Relaxed surfaces of WTa2Nb6 (I4/mmm)

Miller indices refer to the conventional cell with roughly a = 3.3 Å, c = 29.5 Å. A slab's termination, or an adsorbate's site, needn't be the most stable one. Unless it was free, the lattice is the bulk crystal's, which may come from another functional.

A (109) slab (30 Nb, 10 Ta and 5 W atoms), relaxed in r2SCAN:
45
Lattice="3.2782 0 0 -1.6391 20.9314 0 0 0 24.3118" pbc="T T F"
Nb 1.639 4.807 7.537
Nb 1.639 18.696 7.541
Nb 1.639 0.125 7.556
Nb 0 2.552 7.554
Nb 1.639 13.983 7.611
Nb 0 16.341 7.579
Ta 0 7.15 7.673
W 1.639 9.358 7.71
Ta 0 11.537 7.657
Nb 0 0.146 9.758
Nb 1.639 2.489 9.773
Nb 0 14.014 9.827
Nb 1.639 16.357 9.799
Nb 0 18.72 9.77
Ta 0 4.824 9.868
W 1.639 7.066 9.894
Ta 0 9.312 9.916
Nb 1.639 11.669 9.903
Nb 1.639 0.148 12.051
Ta 0 2.521 12.131
Nb 0 16.401 12.139
Nb 1.639 18.733 12.098
W 1.639 4.759 12.156
Ta 0 6.997 12.181
Nb 0 11.716 12.214
Nb 1.639 14.048 12.173
Nb 1.639 9.37 12.261
Ta 0 0.205 14.396
W 1.639 2.452 14.418
Ta 0 4.694 14.444
Nb 0 18.78 14.408
Nb 1.639 7.029 14.539
Nb 1.639 11.729 14.541
Nb 0 14.092 14.513
Nb 1.639 16.435 14.485
Nb 0 9.372 14.554
W 1.639 0.16 16.602
Ta 0 2.367 16.639
Nb 1.639 14.109 16.733
Nb 0 16.466 16.701
Ta 1.639 18.912 16.654
Nb 1.639 4.711 16.775
Nb 0 6.966 16.758
Nb 1.639 9.393 16.755
Nb 0 11.754 16.771

A (110) slab (30 Nb, 10 Ta and 5 W atoms), relaxed in r2SCAN:
45
Lattice="4.636 0 0 -2.318 14.8495 0 0 0 24.1721" pbc="T T F"
Nb -0.001 3.255 7.501
Nb 2.318 4.895 7.498
Nb 0.002 6.568 7.525
Nb 2.316 8.282 7.525
Nb 0 9.954 7.498
Nb 2.319 11.595 7.501
W 0 0 7.607
Ta 2.318 1.537 7.599
Ta 0 13.313 7.599
Nb 0.001 4.929 9.736
Nb 2.318 6.579 9.731
Nb 0 8.27 9.731
Nb 2.317 9.92 9.736
W 2.318 0 9.807
Ta 0 1.592 9.802
Nb 2.319 3.298 9.77
Nb -0.001 11.551 9.77
Ta 2.318 13.257 9.802
W 0 0 12.086
Ta 2.318 1.595 12.086
Nb 0 3.333 12.086
Nb 2.318 4.962 12.086
Nb 0 6.583 12.086
Nb 2.318 8.266 12.086
Nb 0 9.887 12.086
Nb 2.318 11.516 12.086
Ta 0 13.255 12.086
W 2.318 0 14.365
Ta 0 1.592 14.37
Nb 2.319 3.298 14.402
Nb 0.001 4.929 14.436
Nb 2.318 6.579 14.441
Nb 0 8.27 14.441
Nb 2.317 9.92 14.436
Nb -0.001 11.551 14.402
Ta 2.318 13.257 14.37
W 0 0 16.565
Ta 2.318 1.537 16.573
Nb 0.002 6.568 16.647
Nb 2.316 8.282 16.647
Ta 0 13.313 16.573
Nb -0.001 3.255 16.671
Nb 2.318 4.895 16.674
Nb 0 9.954 16.674
Nb 2.319 11.595 16.671

A (219) slab (48 Nb, 16 Ta and 8 W atoms), relaxed in r2SCAN:
72
Lattice="7.3302 0 0 -2.1991 16.249 0 0 0 24.3413" pbc="T T F"
Nb 4.212 6.385 7.59
Nb -0.882 8.07 7.612
Nb 1.352 10.107 7.649
Nb 3.532 11.895 7.599
Ta 4.97 1.236 7.725
Ta 2.021 4.542 7.724
Nb -1.637 13.633 7.659
Nb 0.57 15.543 7.677
W -0.135 2.824 7.766
Nb 1.473 7.126 8.739
Nb 5.844 10.731 8.748
Ta 6.556 5.26 8.846
Nb 3.656 8.924 8.751
Nb 0.716 12.601 8.784
Nb 2.897 14.423 8.774
Nb 5.111 16.217 8.769
Ta 2.182 1.818 8.889
W 4.349 3.57 8.882
Nb 5.812 7.703 10.094
Nb 0.683 9.527 10.085
Nb 2.888 11.341 10.115
Nb 5.069 13.166 10.14
Nb -0.046 14.976 10.143
Nb 4.365 0.542 10.2
Ta 6.558 2.391 10.206
W 1.431 4.134 10.211
Ta 3.615 5.876 10.185
W 5.849 4.745 11.518
Ta 0.714 6.487 11.504
Nb 2.897 8.356 11.469
Nb 5.098 10.138 11.479
Nb -0.037 11.948 11.526
Nb 2.171 13.778 11.547
Nb 4.377 15.595 11.545
Nb 1.426 1.128 11.606
Ta 3.639 3.001 11.572
Nb 0.04 8.99 12.735
Ta 0.752 3.631 12.838
W 2.947 5.374 12.824
Ta 5.157 7.117 12.77
Nb 2.221 10.773 12.796
Nb 4.426 12.59 12.794
Nb -0.696 14.42 12.815
Nb 5.899 1.763 12.873
Nb 1.499 16.23 12.862
W 0.035 5.985 14.13
Ta 2.238 7.728 14.135
Nb 4.431 9.577 14.142
Nb 2.985 2.416 14.247
Ta 5.181 4.243 14.156
Nb -0.687 11.392 14.199
Nb 1.528 13.202 14.201
Nb 3.709 15.026 14.226
Nb 0.783 0.592 14.256
Ta 2.241 4.858 15.495
W 4.447 6.549 15.459
Ta -0.716 8.301 15.452
Nb 5.141 1.195 15.591
Nb -0.007 2.992 15.603
Nb 1.486 10.151 15.572
Nb 3.7 11.945 15.567
Nb -1.449 13.767 15.557
Nb 0.753 15.637 15.594
Ta -0.555 5.577 16.617
W 1.601 7.295 16.575
Ta 3.826 8.883 16.616
Nb 0.114 0.012 16.692
Nb 2.348 2.049 16.729
Nb -1.303 10.825 16.664
Nb 0.904 12.735 16.683
Nb 3.065 14.472 16.743
Nb 4.584 3.734 16.751

A (001) slab (6 Nb, 2 Ta and 1 W atoms), relaxed in r2SCAN:
9
Lattice="3.2782 0 0 0 3.2782 0 0 0 28.0621" pbc="T T F"
Nb 0 0 7.595
Nb 1.639 1.639 9.071
Nb 0 0 10.696
Ta 1.639 1.639 12.465
W 0 0 14.031
Ta 1.639 1.639 15.597
Nb 0 0 17.366
Nb 1.639 1.639 18.991
Nb 0 0 20.467

A (1 0 11) slab (30 Nb, 10 Ta and 5 W atoms), relaxed in r2SCAN:
45
Lattice="3.2782 0 0 -1.6391 23.3578 0 0 0 25.0598" pbc="T T F"
Nb 0 14.986 7.555
Nb 1.639 17.254 7.726
Nb 0 19.526 7.993
Ta 1.639 21.794 8.389
W 1.639 0.599 8.673
Ta 0 2.751 8.839
Nb 1.639 5.1 8.961
Nb 0 7.392 9.103
Nb 1.639 9.699 9.182
Nb 0 12.013 9.34
Nb 1.639 14.541 9.574
Nb 0 16.909 9.917
Ta 1.639 19.231 10.299
W 0 21.462 10.601
Ta 0 0.334 10.884
Nb 1.639 2.658 11.122
Nb 0 4.966 11.227
Nb 1.639 7.268 11.35
Nb 0 9.603 11.446
Nb 1.639 11.899 11.585
Nb 0 14.255 11.832
Ta 1.639 16.633 12.226
W 0 18.881 12.53
Ta 1.639 21.129 12.834
Nb 1.639 0.149 13.228
Nb 0 2.505 13.474
Nb 1.639 4.801 13.614
Nb 0 7.136 13.71
Nb 1.639 9.438 13.833
Nb 0 11.746 13.938
Ta 1.639 14.07 14.176
W 0 16.3 14.459
Ta 1.639 18.531 14.761
Nb 0 20.853 15.143
Nb 1.639 23.221 15.486
Nb 1.639 2.391 15.72
Nb 0 4.705 15.878
Nb 1.639 7.012 15.957
Nb 0 9.304 16.099
Ta 1.639 11.653 16.22
W 0 13.806 16.387
Ta 1.639 15.968 16.671
Nb 0 18.236 17.067
Nb 1.639 20.507 17.333
Nb 0 22.776 17.505

A (107) slab (24 Nb, 8 Ta and 4 W atoms), relaxed in r2SCAN:
36
Lattice="3.2782 0 0 -1.6391 18.7657 0 0 0 25.0109" pbc="T T F"
Nb 0 5.028 7.634
Nb 1.639 2.824 7.87
Nb 0 0.5 8.226
Ta 0 16.936 8.57
W 1.639 14.792 8.844
Ta 0 12.64 9.032
Nb 1.639 10.332 9.097
Nb 0 8.11 9.336
Nb 1.639 5.579 9.632
Nb 0 3.186 10.06
Nb 1.639 0.827 10.442
Nb 1.639 17.3 10.813
Ta 0 14.986 11.078
W 1.639 12.77 11.268
Ta 0 10.553 11.435
Nb 1.639 8.242 11.565
Nb 0 5.915 11.914
Nb 1.639 3.555 12.319
Nb 0 1.18 12.692
Nb 0 17.586 13.097
Nb 1.639 15.26 13.445
Ta 0 12.948 13.576
W 1.639 10.732 13.743
Ta 0 8.515 13.932
Nb 1.639 6.201 14.198
Nb 0 3.908 14.569
Nb 1.639 1.55 14.951
Nb 1.639 17.922 15.379
Nb 0 15.391 15.675
Nb 1.639 13.169 15.914
Ta 0 10.861 15.979
W 1.639 8.709 16.167
Ta 0 6.565 16.441
Nb 1.639 4.235 16.785
Nb 0 1.912 17.141
Nb 0 18.473 17.377

A (327) slab (72 Nb, 24 Ta and 12 W atoms), relaxed in r2SCAN with the first 40 atoms held:
108
Lattice="11.8196 0 0 4.0914 15.1867 0 0 0 25.4532" pbc="T T F"
Nb 10.001 2.64 10.805
Ta 7.728 0.871 10.891
W 9.547 14.425 11.006
Ta 7.274 12.792 11.121
Nb 5.001 11.023 11.207
Nb 2.728 9.323 11.308
Nb 12.274 7.609 11.405
Nb 10.001 5.863 11.496
Nb 7.728 4.149 11.594
Nb 5.455 2.449 11.694
Ta 3.182 0.68 11.78
W 5.001 14.234 11.895
Ta 14.547 12.601 12.01
Nb 12.274 10.832 12.096
Nb 10.001 9.132 12.197
Nb 7.728 7.418 12.294
Nb 5.455 5.673 12.385
Nb 3.182 3.959 12.483
Nb 0.909 2.259 12.583
Ta 10.456 0.49 12.669
W 12.274 14.044 12.784
Ta 10.001 12.411 12.899
Nb 7.728 10.642 12.985
Nb 5.455 8.942 13.086
Nb 3.182 7.228 13.183
Nb 12.729 5.482 13.274
Nb 10.456 3.768 13.372
Nb 8.183 2.068 13.472
Ta 5.91 0.299 13.558
W 7.728 13.853 13.673
Ta 5.455 12.22 13.788
Nb 3.182 10.451 13.874
Nb 12.729 8.751 13.975
Nb 10.456 7.037 14.072
Nb 8.183 5.292 14.163
Nb 5.91 3.578 14.261
Ta 1.364 0.109 14.447
Nb 3.637 1.878 14.361
W 15.002 13.663 14.562
Ta 12.729 12.03 14.677
W 11.74 0.045 7.797
Nb 11.383 11.827 7.837
Ta 13.657 13.61 7.806
Nb 9.064 10.256 7.927
Nb 4.499 6.799 8.143
Nb 6.8 8.523 8.058
Nb 2.217 5.1 8.185
Nb 11.809 3.228 8.291
Ta 9.559 1.411 8.356
Nb 6.874 11.642 8.524
Ta 9.135 13.362 8.545
W 11.397 14.956 8.473
Nb 4.638 9.908 8.621
Nb 2.342 8.148 8.732
Nb 11.86 6.39 8.834
Nb 9.591 4.682 8.945
Nb 7.295 2.987 9.047
Ta 5.06 1.189 9.168
W 6.875 14.793 9.275
Nb 14.121 11.356 9.396
Ta 4.571 13.169 9.367
Nb 11.856 9.678 9.477
Nb 9.57 7.977 9.589
Nb 7.279 6.222 9.686
Nb 2.764 2.821 9.804
Nb 4.993 4.518 9.762
Ta 0.456 1.067 10.055
W 14.09 14.592 10.174
Ta 11.819 12.933 10.282
Nb 9.553 11.209 10.352
Nb 7.282 9.53 10.455
Nb 2.74 6.056 10.645
Nb 5.009 7.802 10.553
Nb 12.293 4.338 10.703
Nb 10.45 10.264 14.746
Nb 8.169 8.573 14.844
Nb 5.901 6.836 14.921
Nb 3.626 5.098 15.013
Nb 1.36 3.386 15.115
Nb 10.909 1.7 15.204
Ta 12.73 15.158 15.289
W 10.448 13.497 15.417
Ta 8.157 11.858 15.583
Nb 5.926 10.093 15.741
Nb 3.635 8.38 15.804
Nb 13.154 6.676 15.882
Nb 10.879 4.931 15.983
Nb 8.599 3.222 16.087
Nb 6.34 1.515 16.181
Ta 8.106 14.898 16.166
W 5.834 13.289 16.266
Ta 3.591 11.7 16.374
Nb 13.173 9.903 16.533
Nb 10.862 8.253 16.639
Nb 8.595 6.493 16.729
Nb 6.276 4.727 16.833
Nb 4.011 2.97 16.935
Nb 1.787 1.263 17.023
Ta 15.429 14.726 17.004
Ta 10.959 11.489 17.121
W 13.155 13.124 17.096
Nb 6.424 7.783 17.34
Nb 8.665 9.591 17.261
Nb 4.114 6.091 17.433
Nb 1.847 4.396 17.508
Nb 11.406 2.653 17.619
Nb 9.098 1.073 17.749
Ta 11.011 14.506 17.699

A (217) slab (48 Nb, 16 Ta and 8 W atoms), relaxed in r2SCAN with the first 27 atoms held:
72
Lattice="7.3302 0 0 0.733 15.711 0 0 0 25.8059" pbc="T T F"
Nb 2.932 8.135 10.843
Nb 5.131 9.97 10.985
Nb 7.33 11.774 11.137
Nb 2.199 13.564 11.294
Ta 4.398 15.422 11.428
W 5.864 1.436 11.607
Ta 0.733 3.162 11.786
Nb 2.932 5.02 11.92
Nb 5.131 6.81 12.077
Nb 7.33 8.614 12.229
Nb 2.199 10.448 12.371
Nb 4.398 12.253 12.523
Nb 6.597 14.043 12.68
Ta 0.733 0.19 12.813
W 2.932 1.915 12.993
Ta 5.131 3.641 13.172
Nb 7.33 5.498 13.306
Nb 2.199 7.289 13.462
Nb 4.398 9.093 13.615
Nb 6.597 10.927 13.756
Nb 1.466 12.732 13.908
Nb 3.665 14.522 14.065
Ta 5.131 0.668 14.199
W 7.33 2.394 14.378
Ta 2.199 4.12 14.558
Nb 4.398 5.977 14.691
Nb 6.597 7.767 14.848
Ta 2.164 1.646 7.843
W 0.734 15.639 7.818
Nb 4.297 3.449 7.883
Nb 6.444 5.183 8.063
Nb 1.365 7.102 8.258
Nb 3.61 8.929 8.384
Nb 5.714 10.649 8.487
Nb 7.889 12.615 8.646
Ta 2.848 14.472 8.721
W 4.371 0.478 8.884
Ta 6.606 2.198 9.045
Nb 1.5 4.084 9.105
Nb 3.668 5.861 9.261
Nb 5.893 7.666 9.431
Nb 0.754 9.529 9.578
Nb 2.911 11.324 9.692
Nb 5.085 13.099 9.796
Ta 7.321 14.935 10.122
W 1.476 0.968 10.261
Ta 3.662 2.705 10.424
Nb 5.837 4.518 10.521
Nb 0.717 6.307 10.665
Nb 1.496 9.6 14.999
Nb 3.674 11.416 15.18
Nb 5.882 13.229 15.327
Nb 0.757 15.025 15.438
Ta 2.181 1.109 15.568
W 4.401 2.85 15.711
Ta 6.643 4.579 15.971
Nb 1.472 6.45 16.152
Nb 3.674 8.192 16.278
Nb 5.85 10.03 16.388
Nb 0.728 11.914 16.58
Nb 2.927 13.673 16.713
Ta 6.615 1.662 16.922
Nb 5.105 15.477 16.871
W 1.553 3.344 17.075
Ta 3.754 5.011 17.132
Nb 6.012 6.993 17.292
Nb 0.87 8.944 17.46
Nb 2.986 10.609 17.651
Nb 5.217 12.399 17.706
Ta 3.617 2.122 18.038
Nb 7.496 14.473 17.966
Nb 1.447 0.289 18.102

A (327) slab (72 Nb, 24 Ta and 12 W atoms), relaxed in r2SCAN with the first 40 atoms held:
108
Lattice="11.8196 0 0 4.0914 15.1867 0 0 0 25.4824" pbc="T T F"
W 5.91 13.282 10.805
Ta 3.637 11.649 10.92
Nb 13.183 9.879 11.006
Nb 10.91 8.18 11.107
Nb 8.637 6.466 11.204
Nb 6.364 4.72 11.295
Nb 4.091 3.006 11.393
Nb 1.818 1.306 11.493
Ta 15.456 14.724 11.579
W 13.183 13.091 11.694
Ta 10.91 11.458 11.809
Nb 8.637 9.689 11.895
Nb 6.364 7.989 11.996
Nb 4.091 6.275 12.093
Nb 1.818 4.53 12.184
Nb 11.365 2.816 12.282
Nb 9.092 1.116 12.383
Ta 10.91 14.533 12.468
W 8.637 12.9 12.583
Ta 6.364 11.268 12.698
Nb 4.091 9.498 12.784
Nb 13.638 7.799 12.885
Nb 11.365 6.085 12.982
Nb 9.092 4.339 13.073
Nb 6.819 2.625 13.171
Nb 4.546 0.925 13.272
Ta 6.364 14.343 13.357
W 4.091 12.71 13.472
Ta 13.638 11.077 13.587
Nb 11.365 9.308 13.673
Nb 9.092 7.608 13.774
Nb 6.819 5.894 13.871
Nb 4.546 4.149 13.962
Nb 2.273 2.435 14.06
Nb 11.82 0.735 14.161
Ta 13.638 14.152 14.246
W 11.365 12.519 14.361
Ta 9.092 10.887 14.476
Nb 6.819 9.117 14.562
Nb 4.546 7.418 14.663
Nb 5.421 9.061 7.717
Nb 7.624 10.708 7.716
Nb 12.702 5.638 7.939
Nb 3.188 7.362 7.897
Nb 10.41 3.969 8.021
Nb 8.128 2.152 8.148
Ta 5.851 0.273 8.265
Nb 3.199 10.48 8.369
Ta 5.475 12.217 8.369
W 7.746 13.809 8.376
Nb 12.775 8.788 8.469
Nb 8.249 5.268 8.641
Nb 10.546 7.041 8.557
Nb 5.943 3.51 8.743
Nb 3.649 1.795 8.824
Ta 1.41 0.065 8.995
W 15.067 13.663 9.116
Nb 10.519 10.29 9.185
Ta 12.816 12.047 9.213
Nb 8.233 8.561 9.26
Nb 5.959 6.824 9.387
Nb 3.674 5.064 9.484
Nb 10.897 1.663 9.626
Nb 1.385 3.376 9.566
Ta 12.709 15.06 9.815
W 10.476 13.433 9.917
Ta 8.184 11.789 10.089
Nb 5.91 10.05 10.154
Nb 13.191 6.647 10.342
Nb 3.641 8.369 10.27
Nb 8.644 3.183 10.525
Nb 10.922 4.919 10.451
Nb 6.356 1.466 10.635
Ta 8.174 14.915 10.745
Nb 11.805 3.962 14.814
Nb 2.263 5.703 14.754
Nb 9.538 2.219 14.916
Nb 7.261 0.532 15.014
Ta 9.08 14.003 15.098
W 6.828 12.351 15.192
Ta 4.559 10.704 15.305
Nb 14.099 8.948 15.472
Nb 11.774 7.23 15.635
Nb 9.555 5.529 15.69
Nb 7.274 3.774 15.782
Nb 4.972 2.076 15.875
Nb 2.704 0.404 15.972
Ta 4.519 13.813 16
W 14.075 12.18 16.119
Ta 11.766 10.568 16.214
Nb 7.235 7.086 16.415
Nb 9.505 8.753 16.355
Nb 4.966 5.353 16.501
Nb 2.669 3.634 16.631
Nb 12.203 1.875 16.742
Ta 11.737 13.572 16.846
Nb 9.938 0.115 16.861
W 9.503 11.973 16.916
Ta 7.287 10.347 17.012
Nb 12.319 4.973 17.243
Nb 2.804 6.794 17.161
Nb 5.024 8.574 17.188
Nb 10.044 3.225 17.303
Nb 7.756 1.456 17.447
Nb 9.499 15.114 17.541
W 5.009 11.716 17.643
Ta 7.241 13.324 17.557
Ta 2.847 10.178 17.717

A (1 1 14) slab (42 Nb, 14 Ta and 7 W atoms), relaxed in r2SCAN:
63
Lattice="4.636 0 0 0 21.9953 0 0 0 26.6097" pbc="T T F"
Ta 0 8.728 7.803
Nb 0 5.91 7.901
Nb 0 3.252 8.3
Nb 0 0.242 8.66
W 2.318 9.861 8.788
Nb 0 19.558 8.916
Ta 2.318 7.167 9.066
Nb 2.318 4.375 9.313
Nb 0 16.879 9.303
Nb 2.318 1.518 9.648
Nb 0 13.948 9.587
Ta 0 10.917 9.785
Nb 2.318 20.716 10.048
W 0 8.198 10.277
Nb 2.318 18.006 10.384
Ta 0 5.454 10.597
Nb 2.318 15.203 10.615
Nb 0 2.616 10.844
Nb 2.318 12.304 10.819
Nb 0 21.776 11.272
Ta 2.318 9.353 11.38
Nb 0 18.993 11.665
W 2.318 6.557 11.781
Nb 0 16.201 11.89
Ta 2.318 3.799 12.148
Nb 0 13.385 12.108
Nb 2.318 0.942 12.458
Nb 0 10.543 12.594
Nb 2.318 20.11 12.933
Ta 0 7.65 12.954
Nb 2.318 17.307 13.235
W 0 4.895 13.305
Nb 2.318 14.478 13.375
Ta 0 2.14 13.656
Nb 2.318 11.676 13.677
Nb 0 21.243 14.016
Nb 2.318 8.849 14.152
Ta 2.318 5.992 14.462
Nb 0 18.4 14.502
Nb 0 15.585 14.72
W 2.318 3.233 14.829
Nb 0 12.793 14.945
Ta 2.318 0.437 15.229
Nb 0 10.009 15.337
Nb 0 7.175 15.765
Nb 2.318 19.481 15.791
Ta 0 4.337 16.012
Nb 2.318 16.583 15.995
Nb 2.318 13.78 16.225
W 0 1.592 16.333
Nb 2.318 11.07 16.562
Ta 0 20.869 16.824
Nb 2.318 8.273 16.962
Nb 0 17.837 17.022
Nb 2.318 5.416 17.297
Nb 0 14.906 17.306
Ta 2.318 2.623 17.544
Nb 0 12.228 17.694
W 2.318 21.924 17.822
Nb 0 9.549 17.949
Nb 0 6.538 18.31
Nb 0 3.88 18.709
Ta 0 1.062 18.806

A (111) slab (54 Nb, 18 Ta and 9 W atoms), relaxed in r2SCAN:
81
Lattice="4.636 0 0 -2.318 29.7894 0 0 0 25.1681" pbc="T T F"
Nb 2.318 24.914 7.637
Nb 0 23.291 7.705
Nb 0 26.4 7.743
Ta 2.318 28.143 8.006
W 0 29.655 8.132
Ta 0 1.396 8.251
Nb 2.318 3.098 8.286
Nb 0 4.704 8.426
Nb 2.318 6.372 8.599
Nb 0 8.06 8.732
Nb 2.318 9.728 8.817
Nb 0 11.351 8.937
Ta 2.318 13.062 9.141
W 0 14.603 9.255
Ta 2.318 16.13 9.36
Nb 0 17.861 9.367
Nb 2.318 19.494 9.468
Nb 0 21.126 9.609
Nb 2.318 22.846 9.633
Nb 0 24.539 9.909
Nb 2.318 26.175 10.043
Ta 0 27.869 10.182
W 2.318 29.463 10.326
Ta 2.318 1.252 10.451
Nb 0 2.954 10.577
Nb 2.318 4.589 10.672
Nb 0 6.23 10.788
Nb 2.318 7.909 10.943
Nb 0 9.544 11.067
Nb 2.318 11.156 11.187
Ta 0 12.848 11.323
W 2.318 14.435 11.449
Ta 0 16.034 11.545
Nb 2.318 17.736 11.641
Nb 0 19.344 11.738
Nb 2.318 20.99 11.868
Nb 0 22.642 12.015
Nb 2.318 24.25 12.167
Nb 0 25.913 12.285
Ta 2.318 27.655 12.443
W 0 29.248 12.584
Ta 0 1.052 12.725
Nb 2.318 2.794 12.883
Nb 0 4.457 13.001
Nb 2.318 6.066 13.153
Nb 0 7.717 13.3
Nb 2.318 9.363 13.43
Nb 0 10.971 13.527
Ta 2.318 12.673 13.623
W 0 14.272 13.719
Ta 2.318 15.859 13.845
Nb 0 17.551 13.982
Nb 2.318 19.163 14.101
Nb 0 20.798 14.225
Nb 2.318 22.477 14.38
Nb 0 24.118 14.496
Nb 2.318 25.753 14.591
Ta 0 27.455 14.717
W 2.318 29.034 14.842
Ta 2.318 0.838 14.987
Nb 0 2.532 15.125
Nb 2.318 4.168 15.259
Nb 0 5.861 15.535
Nb 2.318 7.581 15.559
Nb 0 9.214 15.7
Nb 2.318 10.846 15.801
Ta 0 12.577 15.808
W 2.318 14.105 15.913
Ta 0 15.645 16.027
Nb 2.318 17.356 16.232
Nb 0 18.98 16.351
Nb 2.318 20.648 16.436
Nb 0 22.335 16.569
Nb 2.318 24.003 16.742
Nb 0 25.609 16.882
Ta 2.318 27.311 16.917
W 0 28.841 17.036
Ta 0 0.564 17.162
Nb 2.318 2.307 17.426
Nb 0 3.793 17.532
Nb 2.318 5.416 17.463

A (310) slab (60 Nb, 20 Ta and 10 W atoms), relaxed in r2SCAN:
90
Lattice="10.3665 0 0 5.1832 14.8495 0 0 0 24.2298" pbc="T T F"
Nb 10.306 3.238 7.643
Nb 5.185 4.905 7.624
Nb 10.361 6.577 7.629
Nb 5.178 8.273 7.629
Nb 10.368 9.944 7.624
Nb 5.123 11.612 7.643
W 10.273 0 7.725
Ta 5.148 1.523 7.683
Ta 10.331 13.327 7.683
Nb 7.192 3.263 8.422
Nb 1.982 4.918 8.411
Nb 7.177 6.587 8.425
Nb 12.36 8.262 8.425
Nb 7.165 9.931 8.411
Nb 12.375 11.586 8.422
W 7.132 0 8.544
Ta 1.945 1.55 8.522
Ta 7.128 13.299 8.522
W 4.105 0 9.537
Nb 4.14 3.285 9.474
Nb 9.331 4.933 9.48
Nb 4.151 6.586 9.469
Nb 9.335 8.263 9.469
Nb 4.148 9.917 9.48
Nb 9.323 11.564 9.474
Ta 9.298 1.585 9.561
Ta 14.482 13.264 9.561
Nb 11.387 3.302 10.541
Nb 6.204 4.934 10.527
Nb 11.392 6.594 10.53
Nb 6.208 8.256 10.53
Nb 11.387 9.916 10.527
Nb 6.204 11.548 10.541
W 1.021 0 10.577
Ta 6.203 1.598 10.568
Ta 11.386 13.252 10.568
W 8.29 0 11.635
Ta 3.104 1.596 11.608
Nb 8.28 3.317 11.604
Nb 3.092 4.947 11.576
Nb 8.277 6.586 11.593
Nb 3.094 8.263 11.593
Nb 8.276 9.902 11.576
Nb 13.463 11.533 11.604
Ta 8.287 13.254 11.608
W 5.186 0 12.595
Ta 10.372 1.596 12.622
Nb 5.196 3.317 12.626
Nb 5.199 6.586 12.637
Nb 10.383 8.263 12.637
Nb 10.38 11.533 12.626
Ta 5.189 13.254 12.622
Nb 10.384 4.947 12.654
Nb 5.201 9.902 12.654
W 2.089 0 13.653
Ta 7.273 1.598 13.662
Nb 2.09 3.302 13.689
Nb 7.272 4.934 13.703
Nb 12.451 6.594 13.7
Nb 7.268 8.256 13.7
Nb 12.455 9.916 13.703
Nb 7.273 11.548 13.689
Ta 12.456 13.252 13.662
W 9.371 0 14.693
Ta 4.178 1.585 14.668
Ta 9.361 13.264 14.668
Nb 9.337 3.285 14.756
Nb 4.145 4.933 14.75
Nb 9.325 6.586 14.761
Nb 4.142 8.263 14.761
Nb 9.328 9.917 14.75
Nb 4.153 11.564 14.756
W 6.344 0 15.686
Ta 1.165 1.55 15.708
Ta 6.348 13.299 15.708
Nb 6.285 3.263 15.808
Nb 11.494 4.918 15.819
Nb 6.299 6.587 15.805
Nb 11.483 8.262 15.805
Nb 6.311 9.931 15.819
Nb 11.468 11.586 15.808
W 3.204 0 16.505
Ta 8.328 1.523 16.546
Ta 13.512 13.327 16.546
Nb 3.17 3.238 16.587
Nb 8.292 4.905 16.606
Nb 3.115 6.577 16.601
Nb 8.299 8.273 16.601
Nb 13.475 9.944 16.606
Nb 8.354 11.612 16.587
